Relaxed surfaces of RbMnZnAs2 (P42/mmc)

Miller indices refer to the conventional cell with roughly a = 4.1 Å, c = 14.3 Å. A slab's termination, or an adsorbate's site, needn't be the most stable one. Unless it was free, the lattice is the bulk crystal's, which may come from another functional.

A (001) slab (4 As, 2 Mn, 2 Rb and 2 Zn atoms, net moment 8 μB), relaxed in r2SCAN with the first 4 atoms held:
10
Lattice="4.143 0 0 0 4.143 0 0 0 28.082" pbc="T T F"
Mn 0 0 11.53
Zn 2.072 2.072 11.53
As 2.072 0 12.972
Rb 0 2.072 15.11
Rb 2.072 0 8.323
As 0 2.072 10.011
As 2.072 0 17.284
Mn 0 0 18.708
Zn 2.072 2.072 18.689
As 0 2.072 20.061
